Relaxed surfaces of NiFe2 (I4/mmm)

Miller indices refer to the conventional cell with roughly a = 2.8 Å, c = 8.7 Å. A slab's termination, or an adsorbate's site, needn't be the most stable one. Unless it was free, the lattice is the bulk crystal's, which may come from another functional.

A (103) slab (12 Fe and 6 Ni atoms, net moment 40.3 μB), relaxed in r2SCAN:
18
Lattice="2.8263 0 0 -1.4132 6.0706 0 0 0 24.2595" pbc="T T F"
Fe 1.413 0.148 7.026
Fe 0 2.239 7.012
Ni 1.413 4.217 7.207
Fe 0 0.27 9.042
Ni 1.413 2.278 9.04
Fe 0 4.312 9.117
Ni 1.413 0.273 11.047
Fe 0 2.269 11.107
Fe 1.413 4.291 11.165
Fe 0 0.105 13.095
Fe 1.413 2.127 13.152
Ni 0 4.122 13.213
Fe 1.413 0.083 15.143
Ni 0 2.117 15.22
Fe 1.413 4.125 15.218
Ni 0 0.178 17.053
Fe 1.413 2.156 17.247
Fe 0 4.247 17.233

A (110) slab (12 Fe and 6 Ni atoms, net moment 39.9 μB), relaxed in r2SCAN:
18
Lattice="3.997 0 0 -1.9985 4.345 0 0 0 24.1325" pbc="T T F"
Fe 1.998 1.418 7.03
Fe 0 2.927 7.03
Ni 0 0 7.203
Fe 0 1.473 9.045
Fe 1.998 2.872 9.045
Ni 1.998 0 9.078
Ni 0 0 11.047
Fe 1.998 1.45 11.067
Fe 0 2.895 11.067
Ni 1.998 0 13.086
Fe 0 1.45 13.065
Fe 1.998 2.895 13.065
Ni 0 0 15.054
Fe 1.998 1.473 15.088
Fe 0 2.872 15.088
Ni 1.998 0 16.93
Fe 0 1.418 17.103
Fe 1.998 2.927 17.103

A (101) slab (8 Fe and 4 Ni atoms, net moment 26.9 μB), relaxed in r2SCAN:
12
Lattice="2.8263 0 0 -1.4132 4.569 0 0 0 23.9928" pbc="T T F"
Fe 1.413 1.107 7.167
Ni 1.413 3.756 7.933
Fe 0 1.943 8.852
Fe 1.413 0.053 9.702
Ni 1.413 2.824 10.698
Fe 0 0.989 11.523
Fe 0 3.778 12.47
Ni 1.413 1.944 13.295
Fe 0 0.146 14.291
Fe 0 2.824 15.141
Ni 1.413 1.011 16.06
Fe 1.413 3.661 16.826

A (001) slab (8 Fe and 4 Ni atoms, net moment 26.8 μB), relaxed in r2SCAN with the first 4 atoms held:
12
Lattice="2.8263 0 0 0 2.8263 0 0 0 30.068" pbc="T T F"
Fe 0 0 12.867
Fe 1.413 1.413 14.308
Ni 0 0 15.76
Fe 1.413 1.413 17.212
Ni 0 0 7.136
Fe 1.413 1.413 8.441
Fe 0 0 9.968
Ni 1.413 1.413 11.407
Fe 0 0 18.671
Ni 1.413 1.413 20.109
Fe 0 0 21.596
Fe 1.413 1.413 22.971

A (102) slab (18 Fe and 9 Ni atoms, net moment 60.3 μB), relaxed in r2SCAN:
27
Lattice="2.8263 0 0 0 10.3666 0 0 0 24.4026" pbc="T T F"
Fe 0 5.044 7.208
Ni 1.413 3.049 7.586
Fe 0 1.04 7.769
Fe 1.413 9.371 8.203
Ni 0 7.389 8.656
Fe 1.413 5.439 9.057
Fe 0 3.427 9.446
Ni 1.413 1.418 9.747
Fe 0 9.799 10.176
Fe 1.413 7.793 10.593
Ni 0 5.78 11.048
Fe 1.413 3.774 11.41
Fe 0 1.773 11.785
Ni 1.413 10.156 12.201
Fe 0 8.173 12.618
Fe 1.413 6.172 12.993
Ni 0 4.165 13.355
Fe 1.413 2.153 13.81
Fe 0 0.147 14.227
Ni 1.413 8.527 14.655
Fe 0 6.519 14.957
Fe 1.413 4.506 15.346
Ni 0 2.556 15.746
Fe 1.413 0.574 16.199
Fe 0 8.906 16.633
Ni 1.413 6.897 16.817
Fe 0 4.901 17.195

A (105) slab (32 Fe and 16 Ni atoms, net moment 107.9 μB), relaxed in r2SCAN:
48
Lattice="2.8263 0 0 0 16.5896 0 0 0 25.9838" pbc="T T F"
Ni 0 16.474 7.429
Fe 1.413 1.86 7.615
Fe 0 10.315 7.574
Fe 0 3.886 7.993
Fe 1.413 12.303 8.052
Ni 1.413 5.809 8.535
Fe 0 7.817 8.708
Ni 0 14.162 8.735
Fe 1.413 16.089 9.252
Fe 1.413 9.809 9.413
Fe 0 1.539 9.607
Ni 1.413 3.529 9.977
Ni 0 11.757 10.01
Fe 0 5.509 10.428
Fe 1.413 13.718 10.636
Fe 1.413 7.496 10.752
Fe 0 15.686 11.271
Ni 0 9.421 11.401
Ni 1.413 1.111 11.573
Fe 0 3.084 12.001
Fe 1.413 11.324 11.988
Fe 1.413 5.069 12.432
Fe 0 13.231 12.621
Ni 0 7.112 12.727
Ni 1.413 15.102 13.257
Fe 1.413 8.983 13.363
Fe 0 0.555 13.552
Fe 1.413 2.54 13.983
Fe 0 10.89 13.996
Ni 0 4.513 14.411
Ni 1.413 12.793 14.583
Fe 1.413 6.528 14.713
Fe 0 14.718 15.232
Fe 0 8.496 15.348
Fe 1.413 0.115 15.556
Ni 0 2.095 16.007
Ni 1.413 10.457 15.974
Fe 1.413 4.086 16.377
Fe 0 12.405 16.571
Fe 0 6.125 16.731
Ni 1.413 8.052 17.249
Fe 1.413 14.396 17.276
Ni 0 16.405 17.449
Fe 0 9.911 17.932
Fe 1.413 1.739 17.99
Fe 0 3.765 18.368
Fe 1.413 11.899 18.41
Ni 1.413 5.74 18.554

A (116) slab (18 Fe and 9 Ni atoms, net moment 61 μB), relaxed in r2SCAN:
27
Lattice="3.997 0 0 0 7.4044 0 0 0 23.5277" pbc="T T F"
Fe 0 6.483 7.129
Fe 0 1.598 7.152
Ni 0 4.051 7.263
Fe 1.998 5.008 8.149
Fe 1.998 0.11 8.173
Ni 1.998 2.532 8.214
Ni 0 0.929 9.413
Fe 0 3.402 9.435
Fe 0 5.88 9.414
Fe 1.998 1.801 10.584
Fe 1.998 4.266 10.584
Ni 1.998 6.74 10.568
Fe 0 0.168 11.752
Fe 0 2.626 11.775
Ni 0 5.099 11.764
Fe 1.998 0.994 12.943
Fe 1.998 5.933 12.944
Ni 1.998 3.459 12.96
Ni 0 1.866 14.115
Fe 0 4.319 14.114
Fe 0 6.797 14.092
Ni 1.998 0.263 15.313
Fe 1.998 2.684 15.355
Fe 1.998 5.19 15.379
Ni 0 6.148 16.265
Fe 0 1.196 16.376
Fe 0 3.716 16.398

A (213) slab (18 Fe and 9 Ni atoms, net moment 60.5 μB), relaxed in r2SCAN:
27
Lattice="4.7826 0 0 0.8351 6.2644 0 0 0 23.4106" pbc="T T F"
Fe 1.323 1.668 7.146
Ni 4.839 3.742 7.25
Fe 3.585 5.841 7.154
Fe 2.632 3.505 8.141
Fe 1.312 5.609 8.123
Ni 3.916 1.418 8.243
Fe 1.781 1.061 9.384
Fe 0.49 3.158 9.393
Ni 3.912 5.25 9.432
Fe 4.418 0.704 10.542
Ni 3.111 2.807 10.534
Fe 1.777 4.887 10.535
Ni 2.277 0.334 11.705
Fe 0.963 2.424 11.698
Fe 4.426 4.509 11.712
Fe 3.613 2.045 12.876
Ni 2.278 4.125 12.876
Fe 0.971 6.229 12.869
Ni 1.478 1.683 13.979
Fe 4.899 3.774 14.017
Fe 3.608 5.871 14.027
Ni 1.474 5.514 15.168
Fe 4.078 1.323 15.287
Fe 2.758 3.427 15.269
Ni 0.55 3.19 16.161
Fe 1.805 1.091 16.257
Fe 4.066 5.264 16.264
